Relaxed structures: amorphous Ge64Zr21Ta9Bi6 oxide

A learned potential made each cell by melting and quenching, and DFT then relaxed it at 0 K.

A cell of the glass, with its volume free (BiGe21O65Ta3Zr7), relaxed in r2SCAN+rVV10:
97
Lattice="11.1481 0 0 0 11.1481 0 0 0 11.1481" pbc="T T T"
Zr 4.139 2.603 0.135
Ge 10.492 4.317 0.33
O 1.11 4.393 0.252
Ge 2.338 5.694 0.444
O 3.858 7.048 0.536
O 6.572 6.069 0.676
O 2.367 2.034 0.939
O 3.782 4.641 0.969
Ge 1.306 8.387 1.034
O 10.484 2.702 1.078
Ge 8.238 6.666 1.118
O 9.647 5.526 1.247
O 5.401 1.709 1.422
Ge 5.002 5.994 1.408
O 10.853 8.908 1.373
O 1.424 6.707 1.543
Ge 7.156 1.952 1.554
Zr 9.364 10.13 1.644
Ge 0.804 2.006 1.692
O 0.345 0.258 1.839
O 8.293 8.328 1.867
O 2.303 9.417 2.094
O 7.173 3.521 2.336
Bi 4.652 10.332 2.271
O 7.9 0.641 2.459
O 8.03 6.109 2.986
Ge 1.522 10.696 3.014
O 5.102 5.843 3.145
O 4.569 8.424 3.069
O 3.092 0.295 3.39
O 0.9 2.15 3.461
Ge 8.124 4.432 3.47
O 9.613 3.564 3.672
O 10.571 7.088 3.671
O 8.916 9.94 3.754
O 1.108 4.717 4.041
Zr 8.766 7.889 4.044
O 5.642 10.972 4.127
Ge 5.312 7.309 4.16
Ge 0.047 3.368 4.407
O 0.558 10.213 4.355
Zr 7.586 0.026 4.648
O 6.854 7.875 4.65
Ge 0.445 6.215 4.704
O 7.31 4.463 5.029
O 5.116 2.277 5.197
O 1.81 7.189 5.186
Zr 3.953 0.508 5.444
O 4.598 6.845 5.686
O 3.456 9.682 5.704
O 7.921 1.842 5.754
O 10.612 5.416 5.949
O 9.367 8.112 5.945
Ge 0.563 11.069 5.906
O 2.028 0.9 5.984
O 10.956 2.712 6.016
O 10.02 0.352 6.135
Ta 6.351 3.245 6.113
Ge 3.023 6.59 6.288
O 7.43 10.147 6.303
Ge 9.461 1.967 6.748
O 5.207 4.58 6.877
O 2.547 5.078 6.994
Ge 8.373 8.902 7.101
Ge 2.536 9.401 7.133
O 0.85 9.809 7.114
O 4.865 0.358 7.235
O 9.038 3.635 7.469
Ge 10.331 4.865 7.584
O 2.783 7.699 7.665
O 6.52 2.802 7.987
O 7.357 7.767 8.007
O 9.793 6.326 8.358
O 9.321 9.679 8.377
O 9.111 1.423 8.542
O 0.531 4.116 8.47
O 3.32 9.901 8.618
Ge 2.137 4.739 8.673
Ta 5.328 4.608 8.78
O 7.254 5.151 8.982
Ta 5.047 10.888 9.023
O 4.758 6.307 9.109
Ge 8.214 6.65 9.06
O 6.918 0.001 9.205
O 3.489 3.746 9.261
Ge 8.654 10.978 9.304
Zr 7.932 3.097 9.508
Zr 3.637 8.007 9.725
O 2.217 6.108 9.818
O 9.538 4.145 10.047
O 4.269 1.022 10.07
O 5.133 9.273 10.126
O 5.809 3.53 10.358
O 8.53 7.311 10.618
O 1.961 8.66 10.614
O 9.116 10.74 10.952
O 7.903 2.026 11.146

A cell of the glass, with its volume free (Bi3Ge21O68Ta3Zr7), relaxed in r2SCAN+rVV10:
102
Lattice="11.3956 0 0 0 11.3956 0 0 0 11.3956" pbc="T T T"
O 8.655 2.382 0.188
Zr 4.002 1.313 0.31
Zr 10.526 7.739 0.283
O 1.142 6.873 0.365
O 0.144 9.468 0.374
O 5.803 2.16 0.564
Ge 9.692 1.176 0.887
O 3.053 3.278 1.342
Ge 4.182 4.65 1.325
O 4.333 8.822 1.335
O 9.047 8.557 1.426
O 3.605 6.288 1.484
O 7.847 5.218 1.586
O 10.443 6.321 1.755
O 8.878 0.062 1.922
Bi 0.923 3.759 1.851
Ge 1.98 6.755 1.917
O 10.839 1.869 2.041
O 6.511 9.863 1.994
O 4.033 0.667 2.3
Ge 8.289 9.853 2.255
O 5.368 4.522 2.58
Ge 9.14 5.659 2.676
O 1.974 8.293 2.721
Ge 5.223 8.887 2.811
O 1.459 5.461 2.98
O 0.539 10.717 3.164
O 6.145 7.562 3.403
O 10.074 4.311 3.484
O 1.57 2.688 3.672
Ge 0.923 9.164 3.794
O 4.319 9.819 4.046
O 8.435 9.801 4.003
Ta 4.472 0.71 4.08
Bi 11.171 1.093 4.054
O 7.159 3.126 4.096
O 10.806 8.314 4.122
Ge 5.598 3.911 4.171
O 8.481 6.255 4.179
O 6.217 0.309 4.503
O 4.48 2.578 4.497
O 8.978 1.153 4.719
Ge 10.245 4.656 5.227
Zr 6.827 7.069 5.181
O 3.094 0.204 5.286
Ge 1.81 3.485 5.264
O 4.111 7.343 5.274
O 1.794 9.134 5.336
Ge 8.15 2.542 5.391
O 5.738 5.181 5.379
Ge 3.522 8.952 5.444
O 2.847 4.828 5.468
Zr 7.781 10.823 5.543
O 0.099 3.532 5.7
Ge 10.241 7.755 5.658
O 6.481 9.119 5.797
O 10.838 6.12 5.963
O 8.901 3.942 6.13
O 8.593 7.724 6.216
O 0.595 0.058 6.447
O 2.27 2.44 6.596
Ge 2.229 0.722 6.73
O 7.43 1.576 6.69
Zr 4.013 5.814 6.739
O 9.416 10.596 6.787
O 11.05 8.533 7.087
O 4.001 9.393 7.093
O 5.885 7.056 7.235
Ge 11.02 10.302 7.42
O 6.4 10.901 7.642
Ta 5.857 8.911 7.653
O 2.579 6.647 7.953
O 3.065 0.308 8.146
O 4.445 4.543 8.235
Ge 7.222 0.914 8.313
Bi 9.362 7.141 8.58
O 7.579 8.733 8.65
O 0.527 10.513 8.936
O 8.642 0.212 9.093
O 6.574 2.103 9.359
O 4.988 8.978 9.399
O 11.343 6.86 9.514
Zr 3.27 10.284 9.484
Ta 1.798 6.804 9.66
Ge 8.4 9.962 9.674
Ge 3.865 4.109 9.801
O 9.836 8.961 9.763
O 2.406 8.544 9.976
O 3.557 2.434 10.109
O 2.423 5.074 10.203
O 7.373 4.434 10.387
O 9.001 6.579 10.69
Ge 0.473 10.794 10.733
O 4.66 11.003 10.821
O 10.65 0.636 10.922
Ge 7.07 2.784 10.939
O 2.133 11.362 10.924
O 4.931 4.665 11.131
O 7.463 10.165 11.09
O 6.415 7.214 11.327
Zr 5.747 9.109 11.334
Ge 7.521 5.878 11.382

A cell of the glass, with its volume free (BiGe21O65Ta3Zr7), relaxed in r2SCAN+rVV10:
97
Lattice="11.34 0 0 0 11.34 0 0 0 11.34" pbc="T T T"
O 6.467 1.833 0.005
Ge 6.558 5.203 0.048
Ta 1.65 5.305 -0.001
Zr 1.796 2.045 0.194
Ge 2.605 8.627 0.272
O 4.301 8.711 0.448
O 5.193 6.135 0.642
O 10.48 8.307 0.633
Zr 9.59 4.313 0.677
O 6.701 8.678 0.679
O 10.364 11.064 0.672
O 1.717 7.132 0.947
Zr 8.563 7.687 0.871
O 11.134 2.788 1.011
O 2.151 4.113 1.232
O 7.76 0.139 1.283
O 7.409 4.381 1.367
O 1.602 9.556 1.417
Ge 5.449 7.661 1.505
O 4.858 0.248 1.625
Ge 6.357 1.187 1.61
Ge 0.445 8.248 1.756
O 2.052 0.999 1.851
O 9.46 6.076 1.903
Ge 9.331 11.23 2.121
O 7.042 6.994 2.362
Ge 3.473 0.482 2.7
O 9.349 3.527 2.709
O 8.971 9.503 2.679
Ge 10.836 2.526 2.759
O 10.545 0.828 3.003
O 6.441 2.223 2.956
O 4.471 7.79 3.004
Zr 8.023 5.422 3.187
O 0.154 7.828 3.379
O 6.192 9.865 3.405
O 0.819 3.178 3.674
O 3.378 10.374 3.708
O 3.66 1.864 3.773
O 8.239 0.321 3.864
Ge 4.663 9.225 3.993
Ge 7.816 9.969 3.988
Ge 2.23 2.572 4.5
O 8.777 6.86 4.482
Zr 7.58 2.166 4.594
O 7.094 4.31 4.747
Zr 11.246 6.817 5.08
O 9.447 2.59 5.184
O 3.002 3.931 5.235
O 10.572 5.005 5.203
O 1.81 6.558 5.507
O 1.543 1.342 5.589
O 8.113 9.436 5.603
O 4.892 9.025 5.713
O 4.711 6.15 5.838
Ge 3.073 5.48 5.997
Ge 8.561 7.768 5.959
O 6.737 1.43 6.19
Ta 9.807 3.821 6.541
O 4.157 0.736 6.589
Zr 6.387 5.086 6.588
O 10.184 7.708 6.571
O 7.054 7.207 6.686
Ge 2.461 0.825 6.988
O 5.314 3.55 7.131
O 8.368 4.878 7.082
Ge 5.389 1.81 7.22
Ta 5.342 8.104 7.306
O 0.151 4.032 7.501
O 2.839 5.125 7.729
O 1.887 10.69 7.709
O 9.281 2.397 7.776
O 3.581 7.837 7.942
O 2.396 2.187 8.095
O 5.481 6.27 8.368
Ge 1.006 3.071 8.632
O 6.049 9.252 8.561
Ge 3.723 6.242 8.739
O 5.512 1.479 8.943
O 11.052 10.097 9.314
Ge 9.499 2.028 9.435
Ge 1.43 10.439 9.397
O 11.295 1.957 9.572
O 8.821 0.436 9.77
O 1.674 3.845 10.036
O 2.16 8.943 9.963
O 5.815 4.208 10.13
Ge 5.246 2.548 10.336
O 3.042 6.236 10.306
O 1.916 0.37 10.444
O 8.907 3.278 10.469
O 8.532 9.26 10.517
Bi 6.563 10.207 10.481
Ge 9.822 10.463 10.467
O 7.976 6.195 10.936
O 3.716 2.391 11.084
O 11.129 5.382 11.239

A cell of the glass, with its volume free (Bi3Ge21O68Ta3Zr7), relaxed in r2SCAN+rVV10:
102
Lattice="11.5744 0 0 0 11.5744 0 0 0 11.5744" pbc="T T T"
O 11.522 2.157 -0.001
Ge 3.734 2.403 0.007
O 4.82 6.672 0.039
O 10.506 10.67 0.129
O 4.735 10.798 0.301
O 3.452 4.096 0.382
O 9.238 4.391 0.418
O 6.404 4.447 0.578
Ge 3.253 9.894 0.565
O 6.725 0.938 0.665
Ge 6.35 6.152 0.75
O 10.297 6.974 0.879
Zr 7.901 3.014 0.989
O 1.481 5.94 1.124
Ge 0.392 10.482 1.07
O 3.101 8.324 1.305
O 4.153 1.583 1.477
O 9.317 1.679 1.613
Ge 11.016 1.793 1.606
Ge 5.386 0.241 1.675
O 0.408 9.026 1.984
O 0.402 0.321 2.186
O 2.931 10.772 2.221
O 6.361 7.013 2.263
Zr 1.636 7.467 2.358
Ge 10.003 7.17 2.593
O 0.016 3.06 2.657
O 5.891 10.231 2.677
O 7.136 3.07 2.791
O 8.975 8.572 2.861
O 9.086 5.772 3.213
Zr 7.069 8.471 3.327
O 5.697 0.898 3.392
O 11.454 6.995 3.585
Ta 2.296 11.51 3.766
O 2.264 1.828 3.916
Ge 0.833 2.814 4.171
O 2.389 6.981 4.177
Zr 6.89 2.243 4.509
Ge 5.532 10.955 4.452
O 4.889 5.716 4.693
O 1.159 10.336 4.654
O 8.742 1.506 4.772
O 0.91 4.368 4.838
O 3.793 11.079 4.78
Ge 8.566 5.87 4.881
O 7.514 7.276 5.016
O 6.225 9.41 4.99
O 7.551 4.449 5.114
O 0.001 1.666 5.244
Ge 3.595 6.66 5.408
Zr 0.536 6.18 5.583
O 6.262 0.411 5.749
O 5.465 3.096 5.717
Ge 5.892 4.754 5.77
Ge 9.982 1.833 5.899
O 9.893 5.947 6.059
O 4.168 8.052 6.235
O 10.594 10.066 6.17
O 0.803 7.991 6.328
Ge 0.765 9.697 6.264
O 2.557 5.734 6.47
O 9.564 3.228 6.859
Bi 6.136 8.226 6.953
O 6.267 5.744 7.155
O 7.859 10.324 7.332
O 9.838 0.817 7.387
O 1.833 10.41 7.439
O 0.353 5.37 7.538
O 5.103 10.329 7.466
Ge 9.578 10.612 7.454
Ge 6.526 11.539 7.515
O 7.287 1.587 7.749
Zr 10.053 4.991 8.076
O 1.612 2.8 8.158
Zr 2.263 4.673 8.247
O 4.161 4.321 8.456
O 8.16 4.192 8.605
Ta 8.77 2.325 8.703
Bi 3.42 10.827 8.76
O 10.17 9.915 8.947
O 5.262 7.213 8.961
O 10.555 3.13 9.171
Bi 6.009 4.994 9.199
O 0.294 0.495 9.418
O 6.12 11.512 9.359
O 9.935 6.102 9.721
Ta 0.756 2.307 9.826
O 9.103 0.735 9.856
O 2.716 6.324 10.019
Ge 10.461 11.247 10.069
O 1.252 4.308 10.193
Ge 4.114 7.443 10.225
O 3.551 9.116 10.276
O 4.987 2.268 10.357
O 7.584 2.522 10.369
Ge 6.385 1.22 10.499
O 2.415 1.743 10.655
Ge 9.306 6.001 11.348
O 7.683 6.751 11.3
Ge 2.227 5.184 11.36
O 1.718 10.51 11.476

A cell of the glass, with its volume free (BiGe22O67Ta3Zr7), relaxed in r2SCAN+rVV10:
100
Lattice="11.4409 0 0 0 11.4409 0 0 0 11.4409" pbc="T T T"
O 10.972 1.097 0.01
O 2.086 1.787 0.029
Ge 3.779 0.629 0.112
O 7.175 3.47 0.145
Ge 11.387 4.514 0.166
O 5.521 8.007 0.341
Ge 9.183 8.816 0.285
O 4.509 2.286 0.356
O 2.398 7.96 0.487
O 1.216 10.737 0.555
Ge 6.187 4.63 1.01
O 0.287 6.082 0.968
O 10.685 8.653 1.148
O 8.377 0.63 1.355
O 2.837 3.893 1.533
O 7.085 6.031 1.534
Zr 1.09 9.046 1.532
O 7.989 8.847 1.562
Ge 6.634 7.759 1.664
O 3.296 0.428 1.807
O 11.4 3.722 1.793
Zr 0.977 0.973 1.862
O 3.967 6.428 1.887
Zr 3.926 2.374 2.422
O 5.688 3.733 2.505
Ge 0.199 5.333 2.599
O 10.722 1.301 2.85
Ge 9.115 0.68 2.936
O 5.889 8.296 3.122
O 0.795 10.567 3.12
O 2.32 8.438 3.175
Ge 3.011 6.76 3.278
O 2.118 1.875 3.399
O 10.143 5.822 3.359
O 1.602 5.726 3.574
O 9.301 10.532 3.683
O 5.058 1.32 3.829
O 8.07 1.597 3.949
O 11.036 8.382 4.171
Ge 10.905 10.138 4.228
Ge 5.53 4.167 4.306
O 3.843 3.626 4.392
O 6.063 5.757 4.393
Ge 9.953 7.048 4.609
Ge 6.54 1.51 4.74
O 3.816 7.212 4.788
O 8.327 7.554 4.919
Zr 6.279 7.614 4.959
Zr 3.026 9.139 5.008
Zr 2.87 1.936 5.29
O 6.519 3.165 5.332
O 3.317 11.257 5.45
O 5.01 9.364 5.606
O 11.226 10.796 5.833
O 10.836 6.225 5.921
O 6.469 0.275 5.99
O 1.191 2.382 6.135
Ge 4.894 11.027 6.337
O 1.723 8.922 6.436
O 4.25 1.847 6.84
O 6.191 7.079 6.917
Ge 0.327 9.742 7.148
O 10.447 8.576 7.395
O 5.266 4.394 7.5
Ge 10.864 6.878 7.527
O 1.963 4.415 7.637
Ge 0.805 3.093 7.68
O 3.597 6.641 7.721
O 10.628 3.747 7.781
Ge 5.255 6.081 7.985
O 4.538 10.715 7.988
Ge 4.813 2.839 8.164
O 9.53 6.137 8.41
Ge 2.282 5.864 8.542
O 0.81 6.798 8.588
O 0.599 10.467 8.673
O 0.938 1.835 8.824
O 7.951 3.924 8.843
Bi 7.698 7.823 8.841
Ge 9.587 4.466 8.972
O 6.041 2 9.102
O 3.586 3.09 9.37
O 6.581 9.542 9.448
O 6.082 6.469 9.486
Ta 4.831 9.996 9.724
O 3.918 8.373 9.906
Ge 7.349 2.737 10.002
Zr 1.062 0.366 10.077
O 8.552 1.481 10.069
O 3.08 11.308 10.077
O 2.934 5.713 10.2
O 1.198 4.018 10.538
O 9.919 4.371 10.692
O 8.751 7.531 10.664
O 9.339 10.307 10.772
Ta 3.054 3.691 11.115
Ge 9.305 0.534 11.316
O 5.209 11.021 11.299
O 4.774 4.984 11.437
Ta 3.929 7.039 11.396

A cell of the glass, with its volume free (Bi3Ge21O68Ta3Zr7), relaxed in r2SCAN+rVV10:
102
Lattice="11.4254 0 0 0 11.4254 0 0 0 11.4254" pbc="T T T"
O 4.21 0.849 0.21
O 9.262 1.549 0.246
Ge 3.579 2.369 0.698
O 1.001 7.569 0.762
Ge 10.794 2.004 0.907
O 1.206 4.656 0.922
Ge 6.494 2.658 1.092
O 9.407 8.791 1.139
Ge 8.725 7.227 1.167
Ge 2.709 7.949 1.172
O 10.032 5.958 1.315
O 4.887 3.324 1.41
O 7.563 4.001 1.421
O 2.773 9.697 1.436
Ge 0.353 6.134 1.458
Bi 8.566 10.674 1.574
O 11.256 0.592 1.839
O 2.234 2.306 1.826
O 6.867 1.25 2.121
O 10.537 3.331 2.068
O 6.693 10.066 2.395
O 3.108 6.986 2.553
O 7.942 6.624 2.692
O 4.287 0.314 2.883
Zr 8.918 4.373 2.858
Zr 1.257 3.595 2.971
Ge 3.08 10.483 2.957
O 0.668 5.641 3.132
Ge 5.996 0.065 3.19
Ge 0.266 0.572 3.565
O 1.757 11.155 3.832
O 0.82 8.443 3.88
O 9.465 8.484 4.016
O 0.402 2.205 4.13
O 2.82 4.058 4.077
Bi 5.385 7.005 4.056
O 3.737 9.294 4.083
O 8.227 2.985 4.153
O 10.494 10.893 4.2
O 5.37 2.49 4.285
O 6.434 5.068 4.447
Ge 8.645 7.011 4.368
O 9.472 5.495 4.463
Zr 1.93 6.815 4.461
Ge 10.92 9.216 4.671
O 6.34 11.266 4.875
Ge 3.837 2.98 4.985
O 3.74 6.385 5.111
Ta 6.803 3.44 5.272
O 7.37 7.406 5.471
O 2.852 1.694 5.613
Ge 3.782 9.273 5.844
O 0.886 5.914 5.878
O 5.301 8.458 5.89
O 2.273 8.399 6.176
O 4.667 3.777 6.33
O 10.893 9.18 6.415
O 0.297 0.746 6.59
O 6.678 1.976 6.662
O 3.879 10.746 6.79
Zr 6.754 11.328 6.829
Ge 1.614 1.841 6.858
O 8.701 11.188 6.915
O 7.619 4.177 6.984
O 1.077 3.436 7.136
O 5.522 6.158 7.113
Ta 6.542 7.719 7.382
Zr 10.551 10.858 7.473
Ge 4.356 4.971 7.607
O 10.247 5.068 7.711
Ta 0.751 5.267 7.665
O 2.752 5.443 7.913
O 8.203 6.968 7.945
Ge 1.87 8.297 7.931
O 6.552 9.535 7.864
Ge 8.58 5.26 8.03
O 2.451 1.251 8.329
O 0.685 7.166 8.344
O 1.423 10.015 8.267
Ge 2.923 11.006 8.298
O 3.545 8.236 8.467
Zr 6.771 2.732 8.633
O 5.965 0.746 8.677
O 8.58 1.926 8.943
O 5.216 4.157 8.927
O 5.783 7.389 9.323
O 7.793 4.626 9.507
O 10.277 11.164 9.457
O 0.697 4.821 9.615
O 3.903 10.48 9.628
Ge 4.511 8.599 9.978
Ge 8.994 0.718 10.104
Zr 5.649 0.014 10.535
Bi 6.209 5.662 10.62
O 3.026 3.313 10.726
O 6.491 2.175 10.822
Ge 1.357 3.795 10.767
O 7.774 11.073 10.873
O 0.371 2.345 10.964
O 5.626 9.491 11.006
O 7.776 6.922 11.224
O 3.635 7.564 11.157
